Relaxed surfaces of Ru3PtTi4 (Pmmm)

Miller indices refer to the conventional cell with roughly a = 3.1 Å, b = 4.4 Å, c = 8.7 Å. A slab's termination, or an adsorbate's site, needn't be the most stable one. Unless it was free, the lattice is the bulk crystal's, which may come from another functional.

A (001) slab (2 Pt, 6 Ru and 8 Ti atoms), relaxed in r2SCAN with the first 8 atoms held:
16
Lattice="3.1286 0 0 0 4.3467 0 0 0 29.8387" pbc="T T F"
Ru 0 0 11.672
Ti 1.564 2.173 11.672
Ti 1.564 0 13.766
Ru 0 2.173 13.845
Pt 0 0 15.993
Ti 1.564 2.173 15.993
Ru 0 2.173 18.141
Ti 1.564 0 18.221
Ti 1.564 2.173 7.252
Pt 0 0 7.473
Ti 1.564 0 9.544
Ru 0 2.173 9.486
Ru 0 0 20.294
Ti 1.564 2.173 20.379
Ru 0 2.173 22.312
Ti 1.564 0 22.517

A (010) slab (3 Pt, 9 Ru and 12 Ti atoms), relaxed in r2SCAN with the first 8 atoms held:
24
Lattice="3.1286 0 0 0 8.6434 0 0 0 25.5668" pbc="T T F"
Ru 0 0 11.697
Ti 1.564 2.094 11.697
Pt 0 4.322 11.697
Ti 1.564 6.549 11.697
Ti 1.564 0 13.87
Ru 0 2.174 13.87
Ti 1.564 4.322 13.87
Ru 0 6.47 13.87
Ti 1.564 2.065 7.261
Ti 1.564 6.578 7.261
Pt 0 4.322 7.441
Ru 0 0 7.529
Ti 1.564 0 9.498
Ru 0 2.179 9.532
Ti 1.564 4.322 9.456
Ru 0 6.465 9.532
Ru 0 0 16.02
Pt 0 4.322 16.034
Ti 1.564 2.113 16.106
Ti 1.564 6.531 16.106
Ru 0 2.174 18.039
Ru 0 6.469 18.039
Ti 1.564 0 18.283
Ti 1.564 4.322 18.368

A (112) slab (5 Pt, 15 Ru and 20 Ti atoms), relaxed in r2SCAN:
40
Lattice="5.3556 0 0 -1.7002 10.025 0 0 0 23.5247" pbc="T T F"
Ti 2.649 3.728 7.23
Ti 4.416 1.105 7.278
Ti 0.904 6.248 7.351
Ti -0.889 8.699 7.38
Pt -0.012 3.714 7.475
Ru 1.694 1.189 7.57
Ru 3.542 6.158 7.575
Ru 1.804 8.71 7.578
Ti 0.892 2.418 9.5
Pt 3.588 2.477 9.509
Ti 0.904 9.906 9.513
Ru 1.765 4.909 9.582
Ti 4.441 5.001 9.553
Ru -0.012 7.444 9.601
Ti 2.653 7.446 9.558
Ru 3.568 9.967 9.61
Ru -0.05 3.641 11.747
Pt 1.7 1.153 11.762
Ti 4.378 1.153 11.762
Ti 2.626 3.709 11.772
Ti 0.85 6.166 11.762
Ru 3.528 6.166 11.762
Ti -0.926 8.623 11.753
Ru 1.75 8.691 11.778
Ru 3.487 2.365 13.915
Ru 1.713 4.888 13.924
Ru -0.065 7.422 13.943
Ti 0.796 2.426 14.012
Ti 4.403 4.886 13.967
Ti 2.615 7.33 13.971
Ti 0.809 9.913 14.025
Pt 3.468 9.855 14.016
Ru -0.104 3.622 15.946
Ru 3.514 6.174 15.95
Ru 1.706 1.118 15.955
Pt 1.712 8.618 16.05
Ti 2.589 3.632 16.144
Ti 4.34 1.202 16.247
Ti 0.796 6.083 16.173
Ti -0.948 8.604 16.295

A (111) slab (10 Pt, 30 Ru and 40 Ti atoms), relaxed in r2SCAN:
80
Lattice="5.3556 0 0 -1.7002 18.0173 0 0 0 26.8815" pbc="T T F"
Ru 1.625 17.107 7.637
Ti -0.855 17.174 7.551
Ti 0.939 14.796 7.948
Ti 4.495 5.919 8.092
Ru 1.578 5.701 8.227
Ru 3.596 14.807 8.199
Ti 0.836 3.381 8.398
Ti 2.697 12.377 8.429
Pt 3.584 3.448 8.659
Pt 0.03 12.402 8.676
Ti 2.66 0.97 8.998
Ti -0.913 9.879 9.05
Ru 0.003 0.948 9.257
Ru 1.774 10.034 9.347
Ti 0.886 7.636 9.693
Ru 3.605 7.553 9.82
Ti 2.647 16.559 9.816
Ru 0.005 16.553 9.878
Ru -0.068 5.117 10.43
Ti 2.593 5.202 10.361
Ru 1.792 14.102 10.447
Ti -0.881 14.186 10.398
Pt 1.726 2.733 10.932
Ti 4.407 2.698 10.945
Pt 3.618 11.74 10.934
Ti 0.917 11.689 10.958
Ti 0.801 0.234 11.584
Ru 3.444 0.302 11.647
Ti 2.613 9.247 11.556
Ru -0.101 9.316 11.616
Ru 1.681 6.866 12.215
Ti 4.372 6.867 12.196
Ti 0.853 15.858 12.269
Ru 3.54 15.867 12.262
Ru 3.469 4.405 12.814
Ti 0.795 4.473 12.832
Ru -0.041 13.417 12.854
Ti 2.644 13.478 12.853
Pt -0.127 1.999 13.441
Ti 2.55 1.999 13.441
Ti -0.978 11.008 13.441
Pt 1.7 11.008 13.441
Ti 0.757 8.537 14.028
Ru 3.442 8.599 14.027
Ti 2.605 17.543 14.05
Ru -0.069 17.61 14.068
Ru -0.139 6.149 14.62
Ti 2.547 6.158 14.612
Ti -0.972 15.149 14.685
Ru 1.72 15.149 14.667
Ru 1.656 3.696 15.235
Ti 4.3 3.765 15.298
Ru 3.501 12.7 15.265
Ti 0.787 12.769 15.325
Ti 0.694 1.3 15.936
Pt 3.374 1.266 15.95
Pt -0.218 10.276 15.948
Ti 2.483 10.327 15.924
Ru 1.609 7.913 16.434
Ti 4.282 7.83 16.483
Ti 0.807 16.814 16.521
Ru 3.469 16.899 16.451
Ru 3.395 5.463 17.003
Ti 0.753 5.457 17.066
Ru -0.205 14.463 17.061
Ti 2.515 14.38 17.189
Ru 1.627 11.982 17.534
Ru -0.258 3.051 17.624
Ti -1.042 12.137 17.831
Ti 2.441 3.028 17.883
Pt 1.517 0.551 18.223
Pt 3.37 9.613 18.206
Ti 4.264 0.617 18.483
Ti 0.704 9.638 18.453
Ru -0.195 7.209 18.683
Ru 1.823 16.315 18.654
Ti -1.095 16.097 18.79
Ti 2.462 7.219 18.933
Ru 1.776 4.908 19.245
Ti 4.255 4.842 19.33
